Relaxed structures from a DFT study of Ga on Ge's site at the 90° Shockley partial in Ge (Fd-3m)

They can include metastable forms and reference structures, such as a clean host or a free molecule. Learned potentials proposed many of the starting structures, and made any amorphous part.

The defect in the dipole's cell (GaGe575, charge +1), relaxed in r2SCAN:
576
Lattice="19.6782 -19.7375 0.0104 21.9969 19.7375 -0.0297 0 0 16.0607" pbc="T T T"
Ge 20.499 -16.852 0.015
Ge 22.785 -16.019 0.014
Ge 15.72 -13.573 0.019
Ge 22.689 -13.556 0.009
Ge 18.039 -12.743 0.013
Ge 24.971 -12.693 0.006
Ge 11.004 -10.294 0.01
Ge 18.014 -10.271 0.009
Ge 24.944 -10.247 0.003
Ge 20.336 -9.452 0.006
Ge 20.371 -6.985 0.007
Ge 27.269 -6.989 -0.006
Ge 15.728 -6.16 0.002
Ge 22.695 -6.163 0.002
Ge 29.577 -6.188 0.016
Ge 8.617 -6.144 0.009
Ge 8.531 -3.667 -0.001
Ge 15.834 -3.689 0.003
Ge 22.806 -3.697 0.004
Ge 29.614 -3.741 0.026
Ge 3.834 -2.877 0.021
Ge 18.205 -2.879 0.001
Ge 25.136 -2.875 -0.006
Ge 18.524 -0.425 0.01
Ge 1.128 0.415 0.03
Ge 20.857 0.416 -0.011
Ge 35.51 2.818 0.031
Ge 7.674 2.919 -0.004
Ge 21.158 2.872 0.001
Ge 14.361 3.019 0.016
Ge 23.504 3.7 -0.002
Ge 37.81 3.692 -0.019
Ge 16.664 3.763 0.003
Ge 30.661 6.081 0.016
Ge 16.726 6.202 0.007
Ge 23.618 6.165 -0.001
Ge 33.007 6.945 0.005
Ge 19.032 7.004 -0.001
Ge 25.96 6.972 0.001
Ge 25.991 9.443 -0.002
Ge 12.16 9.46 -0.013
Ge 19.054 9.455 0.002
Ge 14.462 10.254 0.022
Ge 21.359 10.278 -0.006
Ge 28.323 10.259 0.01
Ge 21.321 12.74 -0.009
Ge 28.295 12.738 -0.004
Ge 16.724 13.508 -0.015
Ge 23.627 13.562 -0.011
Ge 23.526 16.026 -0.013
Ge 18.9 16.831 -0.017
Ge 3.493 -0.412 0.082
Ge 7.951 0.45 0.073
Ge 30.62 3.573 0.063
Ge 14.434 12.689 0.055
Ge 31.924 -2.972 0.152
Ge 13.928 0.641 0.275
Ge 32.489 -0.63 0.694
Ge 11.606 0.648 1.305
Ge 34.812 -0.616 1.727
Ge 11.044 3.001 1.843
Ge 12.199 -6.085 1.943
Ge 12.235 -3.58 1.876
Ge 24.343 0.407 1.936
Ge 8.717 7.068 1.939
Ge 17.029 -16.849 2.019
Ge 19.33 -16.02 2.023
Ge 19.224 -13.557 2.017
Ge 26.122 -13.523 1.999
Ge 14.474 -12.795 2.016
Ge 21.529 -12.734 2.014
Ge 14.504 -10.301 2.009
Ge 21.496 -10.272 2.01
Ge 28.377 -10.245 1.982
Ge 16.835 -9.461 2.018
Ge 30.692 -9.491 2.002
Ge 9.843 -9.437 2.025
Ge 23.8 -9.44 2.011
Ge 30.684 -7.071 2.008
Ge 16.875 -6.98 2.021
Ge 23.831 -6.985 2.01
Ge 9.845 -6.929 2.013
Ge 19.217 -6.168 2.016
Ge 26.141 -6.169 2.002
Ge 5.037 -3.688 2.035
Ge 19.328 -3.698 2.021
Ge 26.235 -3.714 2.005
Ge 35.224 -3.009 2.008
Ge 21.676 -2.874 2.009
Ge 28.545 -2.912 2.04
Ge 7.359 -2.827 2.043
Ge 14.677 -2.817 1.988
Ge 28.807 -0.453 1.959
Ge 21.972 -0.416 1.99
Ge 17.492 0.421 2.04
Ge 39.364 0.42 1.985
Ge 4.264 2.889 2.014
Ge 17.723 2.88 2.016
Ge 24.665 2.863 1.994
Ga 34.167 3.518 1.998
Ge 27.058 3.643 1.988
Ge 20.044 3.702 2.01
Ge 6.511 3.77 1.981
Ge 13.275 3.896 1.997
Ge 34.149 6.02 1.989
Ge 27.138 6.127 1.997
Ge 20.153 6.163 2.008
Ge 13.301 6.303 2.011
Ge 29.5 6.918 2.037
Ge 15.612 7.033 2.015
Ge 22.473 6.991 2.005
Ge 29.513 9.423 2.014
Ge 15.614 9.463 2.026
Ge 22.508 9.456 2.005
Ge 17.91 10.278 2.009
Ge 24.83 10.277 2.003
Ge 17.868 12.726 2.007
Ge 24.802 12.747 2.001
Ge 20.159 13.552 2.001
Ge 27.122 13.578 2.003
Ge 20.053 16.007 1.991
Ge 22.335 16.847 1.992
Ge 22.012 19.312 2
Ge 32.974 -6.276 2.1
Ge 15.179 -0.385 2.087
Ge 4.67 0.435 2.087
Ge 31.749 2.756 2.115
Ge 32.957 -3.851 2.158
Ge 7.083 -0.355 2.197
Ge 31.085 0.372 2.411
Ge 11.742 -0.358 3.607
Ge 35.775 0.371 3.838
Ge 11.131 -2.766 3.91
Ge 38.174 -0.44 3.937
Ge 27.665 0.384 3.936
Ge 9.89 3.854 3.864
Ge 9.872 6.278 3.924
Ge 20.507 -16.848 4.029
Ge 22.79 -16.012 4.031
Ge 15.714 -13.59 4.01
Ge 22.684 -13.557 4.022
Ge 18.034 -12.755 4.02
Ge 24.975 -12.728 4.016
Ge 11.003 -10.304 4.032
Ge 18.015 -10.284 4.019
Ge 24.935 -10.281 4.014
Ge 20.336 -9.461 4.017
Ge 27.231 -9.465 3.997
Ge 13.332 -9.432 4.005
Ge 20.373 -6.995 4.018
Ge 27.233 -7.035 4.008
Ge 13.351 -6.927 3.986
Ge 29.545 -6.303 4.012
Ge 22.692 -6.166 4.015
Ge 8.686 -6.056 4.031
Ge 15.711 -6.132 4.026
Ge 29.572 -3.897 4.025
Ge 36.333 -3.769 4.041
Ge 22.802 -3.705 4.013
Ge 15.789 -3.649 4.035
Ge 8.672 -3.535 4.024
Ge 3.806 -2.887 4.032
Ge 18.182 -2.864 4.029
Ge 25.123 -2.882 4.007
Ge 3.474 -0.421 4.037
Ge 25.354 -0.423 3.984
Ge 1.148 0.423 4.011
Ge 20.875 0.414 4.033
Ge 28.166 2.818 4.04
Ge 35.476 2.835 3.957
Ge 14.297 2.908 3.982
Ge 21.171 2.872 4.015
Ge 7.623 3.019 4.015
Ge 16.609 3.709 4.018
Ge 23.518 3.696 4.002
Ge 37.796 3.672 3.998
Ge 16.703 6.165 4.021
Ge 23.63 6.167 4.007
Ge 33.007 6.93 3.991
Ge 19.014 6.98 4.013
Ge 25.975 6.977 4.001
Ge 12.162 7.071 4.016
Ge 19.043 9.436 4.012
Ge 12.154 9.491 4.021
Ge 26.01 9.459 4.005
Ge 14.469 10.245 4.041
Ge 21.348 10.267 4.013
Ge 28.348 10.292 4.013
Ge 21.312 12.729 4.009
Ge 28.343 12.79 4.006
Ge 16.723 13.523 4.024
Ge 23.616 13.552 4.006
Ge 23.505 16.013 3.999
Ge 18.905 16.845 3.998
Ge 18.504 -0.409 4.088
Ge 14.036 0.445 4.065
Ge 30.605 3.564 4.124
Ge 30.655 6.074 4.077
Ge 14.45 12.669 4.073
Ge 31.802 -2.999 4.179
Ge 8.049 0.63 4.299
Ge 31.238 -0.645 4.709
Ge 10.36 0.638 5.341
Ge 28.919 -0.642 5.747
Ge 34.895 -0.454 5.946
Ge 39.352 0.411 5.94
Ge 10.925 2.98 5.872
Ge 17.021 -16.858 6.029
Ge 19.324 -16.03 6.04
Ge 19.215 -13.566 6.031
Ge 26.12 -13.508 6.039
Ge 14.545 -12.749 6.021
Ge 21.521 -12.744 6.031
Ge 14.521 -10.268 6.011
Ge 21.487 -10.282 6.028
Ge 28.383 -10.256 6.001
Ge 16.853 -9.451 6.023
Ge 23.791 -9.458 6.021
Ge 30.686 -9.461 6.037
Ge 9.84 -9.44 6.037
Ge 16.887 -6.979 6.022
Ge 23.814 -7.006 6.024
Ge 30.679 -7.038 6.043
Ge 9.844 -6.936 6.036
Ge 19.227 -6.169 6.023
Ge 26.119 -6.203 6.016
Ge 12.192 -6.092 6.009
Ge 26.183 -3.765 6.02
Ge 5.02 -3.709 6.029
Ge 19.342 -3.704 6.025
Ge 12.222 -3.589 5.985
Ge 28.485 -3.019 6.006
Ge 21.687 -2.874 6.022
Ge 35.171 -2.922 6.028
Ge 7.323 -2.821 6.02
Ge 21.988 -0.419 6.035
Ge 24.321 0.422 6.014
Ge 4.269 2.902 6.028
Ge 17.709 2.874 6.029
Ge 24.638 2.877 6.024
Ge 13.235 3.742 5.998
Ge 20.04 3.694 6.019
Ge 27.007 3.685 6.02
Ge 34.331 3.653 6.016
Ge 6.522 3.792 6.043
Ge 34.223 6.133 6.003
Ge 13.269 6.189 6.008
Ge 20.15 6.16 6.021
Ge 27.118 6.156 6.022
Ge 8.732 7.048 5.958
Ge 15.577 6.988 6.029
Ge 22.474 6.981 6.016
Ge 29.473 6.959 6.047
Ge 15.597 9.43 6.045
Ge 22.507 9.447 6.017
Ge 29.503 9.449 6.029
Ge 17.901 10.245 6.02
Ge 24.829 10.264 6.014
Ge 17.873 12.691 6.016
Ge 24.796 12.734 6.011
Ge 20.155 13.553 6.015
Ge 27.115 13.56 6.012
Ge 20.058 16.014 6.009
Ge 22.344 16.85 6.009
Ge 22.036 19.32 5.983
Ge 32.98 -6.265 6.086
Ge 32.952 -3.842 6.139
Ge 14.633 -2.816 6.067
Ge 6.803 -0.382 6.13
Ge 4.501 0.432 6.069
Ge 17.321 0.427 6.096
Ge 31.994 2.808 6.123
Ge 14.896 -0.347 6.204
Ge 32.616 0.392 6.426
Ge 10.229 -0.39 7.62
Ge 27.952 0.346 7.849
Ge 10.855 -2.803 7.917
Ge 36.037 0.382 7.922
Ge 9.893 3.841 7.912
Ge 20.506 -16.852 8.047
Ge 22.79 -16.018 8.046
Ge 15.726 -13.567 8.038
Ge 22.689 -13.556 8.039
Ge 18.045 -12.74 8.041
Ge 24.971 -12.693 8.037
Ge 11.007 -10.299 8.045
Ge 18.015 -10.27 8.038
Ge 24.945 -10.247 8.033
Ge 13.343 -9.458 8.022
Ge 20.337 -9.452 8.036
Ge 27.248 -9.431 8.008
Ge 13.376 -6.969 8
Ge 20.371 -6.985 8.038
Ge 27.269 -6.989 8.024
Ge 15.728 -6.161 8.032
Ge 22.695 -6.163 8.033
Ge 29.577 -6.189 8.046
Ge 8.616 -6.142 8.04
Ge 36.322 -3.795 8.01
Ge 8.531 -3.666 8.03
Ge 15.833 -3.69 8.034
Ge 22.806 -3.697 8.035
Ge 18.204 -2.88 8.032
Ge 25.138 -2.875 8.025
Ge 18.524 -0.425 8.041
Ge 25.527 -0.429 7.957
Ge 38.341 -0.432 7.982
Ge 20.857 0.416 8.02
Ge 28.215 2.815 7.985
Ge 35.515 2.822 8.034
Ge 7.674 2.92 8.026
Ge 21.157 2.871 8.032
Ge 14.361 3.019 8.047
Ge 23.502 3.7 8.03
Ge 37.824 3.701 8.022
Ge 16.663 3.763 8.033
Ge 30.654 6.087 8.042
Ge 16.726 6.202 8.037
Ge 23.618 6.165 8.03
Ge 9.865 6.264 7.967
Ge 33.002 6.931 8.012
Ge 12.166 7.037 8.01
Ge 19.032 7.004 8.029
Ge 25.959 6.973 8.031
Ge 25.99 9.444 8.029
Ge 12.16 9.459 8.017
Ge 19.054 9.455 8.032
Ge 21.358 10.279 8.025
Ge 28.323 10.258 8.039
Ge 21.321 12.74 8.022
Ge 28.295 12.738 8.026
Ge 16.725 13.505 8.015
Ge 23.627 13.562 8.02
Ge 23.526 16.026 8.018
Ge 18.897 16.835 8.013
Ge 29.612 -3.742 8.054
Ge 3.835 -2.877 8.052
Ge 3.494 -0.412 8.113
Ge 1.131 0.415 8.061
Ge 7.951 0.45 8.103
Ge 30.63 3.582 8.062
Ge 14.462 10.255 8.053
Ge 14.434 12.689 8.085
Ge 31.922 -2.98 8.181
Ge 13.927 0.641 8.306
Ge 32.487 -0.636 8.709
Ge 11.605 0.649 9.335
Ge 34.798 -0.631 9.754
Ge 12.234 -3.58 9.907
Ge 11.043 3.001 9.873
Ge 19.227 -13.555 10.047
Ge 26.122 -13.523 10.029
Ge 14.501 -12.799 10.047
Ge 21.531 -12.733 10.044
Ge 14.497 -10.301 10.04
Ge 21.497 -10.271 10.041
Ge 28.377 -10.245 10.013
Ge 16.835 -9.466 10.048
Ge 30.692 -9.492 10.033
Ge 23.802 -9.439 10.041
Ge 30.683 -7.072 10.038
Ge 23.832 -6.983 10.04
Ge 9.845 -6.929 10.043
Ge 19.216 -6.171 10.046
Ge 26.143 -6.167 10.032
Ge 12.198 -6.085 9.974
Ge 26.238 -3.711 10.036
Ge 35.223 -3.02 10.039
Ge 21.675 -2.875 10.039
Ge 14.677 -2.817 10.018
Ge 21.972 -0.417 10.02
Ge 28.813 -0.446 9.989
Ge 24.343 0.406 9.966
Ge 39.366 0.42 10.016
Ge 4.268 2.89 10.045
Ge 17.721 2.88 10.046
Ge 24.665 2.862 10.024
Ge 34.175 3.529 10.03
Ge 27.059 3.645 10.018
Ge 20.042 3.702 10.04
Ge 6.514 3.77 10.011
Ge 13.274 3.896 10.028
Ge 27.136 6.128 10.027
Ge 34.155 6.052 10.022
Ge 20.152 6.163 10.038
Ge 13.301 6.303 10.042
Ge 15.612 7.033 10.045
Ge 22.472 6.991 10.035
Ge 8.717 7.069 9.969
Ge 29.512 9.424 10.045
Ge 22.507 9.456 10.036
Ge 17.91 10.277 10.039
Ge 24.829 10.278 10.033
Ge 17.869 12.724 10.037
Ge 24.802 12.747 10.031
Ge 20.159 13.554 10.031
Ge 27.122 13.578 10.033
Ge 20.052 16.01 10.021
Ge 22.335 16.847 10.022
Ge 22.015 19.312 10.031
Ge 17.04 -16.851 10.05
Ge 19.339 -16.017 10.053
Ge 9.843 -9.439 10.055
Ge 16.872 -6.984 10.052
Ge 32.973 -6.278 10.13
Ge 5.037 -3.688 10.065
Ge 19.327 -3.7 10.052
Ge 28.551 -2.909 10.072
Ge 7.359 -2.825 10.073
Ge 15.178 -0.385 10.117
Ge 4.672 0.435 10.118
Ge 17.491 0.421 10.07
Ge 31.714 2.767 10.144
Ge 29.498 6.919 10.067
Ge 15.614 9.463 10.056
Ge 32.954 -3.853 10.19
Ge 7.084 -0.354 10.227
Ge 31.107 0.356 10.448
Ge 11.742 -0.357 11.638
Ge 11.131 -2.766 11.941
Ge 35.757 0.356 11.859
Ge 9.891 3.854 11.895
Ge 24.976 -12.727 12.047
Ge 24.936 -10.28 12.045
Ge 20.337 -9.461 12.048
Ge 27.231 -9.464 12.028
Ge 13.333 -9.433 12.04
Ge 20.373 -6.995 12.048
Ge 27.234 -7.034 12.039
Ge 13.35 -6.927 12.016
Ge 29.545 -6.303 12.042
Ge 22.693 -6.166 12.046
Ge 22.803 -3.705 12.043
Ge 25.124 -2.882 12.038
Ge 25.355 -0.423 12.014
Ge 38.172 -0.434 11.967
Ge 1.15 0.423 12.041
Ge 27.669 0.384 11.968
Ge 35.478 2.829 12.01
Ge 14.296 2.908 12.012
Ge 21.169 2.872 12.044
Ge 7.623 3.019 12.046
Ge 16.608 3.709 12.048
Ge 23.517 3.696 12.031
Ge 37.807 3.681 12.02
Ge 23.63 6.167 12.037
Ge 9.872 6.278 11.954
Ge 33.002 6.92 12.046
Ge 19.013 6.98 12.044
Ge 25.974 6.978 12.032
Ge 12.162 7.071 12.046
Ge 19.043 9.436 12.043
Ge 26.009 9.46 12.035
Ge 21.347 10.267 12.043
Ge 28.347 10.292 12.044
Ge 21.312 12.729 12.039
Ge 28.343 12.79 12.036
Ge 23.616 13.552 12.036
Ge 23.506 16.013 12.03
Ge 18.902 16.848 12.028
Ge 20.514 -16.848 12.059
Ge 22.795 -16.01 12.06
Ge 15.719 -13.585 12.053
Ge 22.685 -13.556 12.053
Ge 18.04 -12.753 12.053
Ge 11.005 -10.307 12.059
Ge 18.015 -10.283 12.051
Ge 8.686 -6.054 12.06
Ge 15.71 -6.133 12.056
Ge 29.572 -3.896 12.057
Ge 36.333 -3.772 12.072
Ge 15.788 -3.65 12.065
Ge 8.672 -3.533 12.053
Ge 3.806 -2.887 12.062
Ge 18.181 -2.865 12.06
Ge 3.476 -0.421 12.066
Ge 18.503 -0.409 12.117
Ge 14.035 0.445 12.095
Ge 20.874 0.414 12.063
Ge 28.171 2.816 12.066
Ge 30.648 6.08 12.112
Ge 16.703 6.165 12.051
Ge 12.154 9.491 12.052
Ge 14.469 10.244 12.072
Ge 14.449 12.668 12.105
Ge 16.723 13.521 12.054
Ge 31.802 -2.999 12.213
Ge 30.618 3.574 12.185
Ge 8.049 0.63 12.33
Ge 31.244 -0.645 12.754
Ge 10.36 0.638 13.372
Ge 28.919 -0.64 13.782
Ge 10.925 2.98 13.903
Ge 14.521 -10.268 14.046
Ge 28.383 -10.256 14.031
Ge 26.12 -6.203 14.047
Ge 12.192 -6.092 14.04
Ge 12.222 -3.589 14.015
Ge 28.486 -3.019 14.038
Ge 34.895 -0.456 13.982
Ge 24.321 0.422 14.043
Ge 39.352 0.41 13.973
Ge 24.638 2.877 14.05
Ge 13.235 3.742 14.029
Ge 20.04 3.694 14.049
Ge 27.008 3.685 14.048
Ge 13.269 6.189 14.039
Ge 8.732 7.048 13.988
Ge 22.474 6.981 14.046
Ge 22.507 9.447 14.047
Ge 24.829 10.264 14.045
Ge 17.873 12.691 14.048
Ge 24.796 12.734 14.041
Ge 20.155 13.553 14.044
Ge 27.115 13.56 14.042
Ge 20.059 16.014 14.038
Ge 22.344 16.85 14.038
Ge 22.036 19.32 14.011
Ge 17.02 -16.859 14.064
Ge 19.323 -16.03 14.061
Ge 19.215 -13.566 14.066
Ge 26.12 -13.508 14.069
Ge 14.546 -12.748 14.062
Ge 21.521 -12.743 14.062
Ge 21.487 -10.282 14.059
Ge 16.853 -9.45 14.056
Ge 23.791 -9.457 14.051
Ge 30.686 -9.461 14.067
Ge 9.839 -9.439 14.066
Ge 16.887 -6.978 14.053
Ge 23.814 -7.006 14.055
Ge 30.679 -7.038 14.074
Ge 9.844 -6.936 14.062
Ge 32.98 -6.265 14.118
Ge 19.227 -6.168 14.054
Ge 26.184 -3.764 14.051
Ge 5.02 -3.709 14.059
Ge 19.342 -3.704 14.055
Ge 21.687 -2.874 14.052
Ge 35.171 -2.923 14.056
Ge 7.323 -2.821 14.05
Ge 14.632 -2.816 14.098
Ge 21.988 -0.419 14.064
Ge 4.501 0.432 14.099
Ge 17.321 0.427 14.126
Ge 4.269 2.902 14.059
Ge 17.709 2.874 14.059
Ge 34.335 3.654 14.066
Ge 6.522 3.792 14.074
Ge 34.223 6.134 14.054
Ge 20.15 6.16 14.051
Ge 27.118 6.156 14.051
Ge 15.577 6.988 14.06
Ge 29.473 6.959 14.089
Ge 15.597 9.43 14.076
Ge 29.503 9.449 14.06
Ge 17.901 10.245 14.051
Ge 32.952 -3.842 14.173
Ge 6.804 -0.383 14.16
Ge 14.896 -0.347 14.234
Ge 31.997 2.811 14.181
Ge 32.62 0.394 14.472
Ge 10.229 -0.39 15.651
Ge 10.855 -2.803 15.948
Ge 27.947 0.348 15.883
Ge 36.049 0.391 15.942
Ge 9.892 3.841 15.943
Ge 27.248 -9.431 16.039
Ge 13.376 -6.968 16.031
Ge 36.321 -3.793 16.042
Ge 25.525 -0.429 15.987
Ge 38.341 -0.44 16.012
Ge 28.211 2.817 16.011
Ge 9.865 6.264 15.997
Ge 12.166 7.037 16.041
Ge 13.342 -9.457 16.056
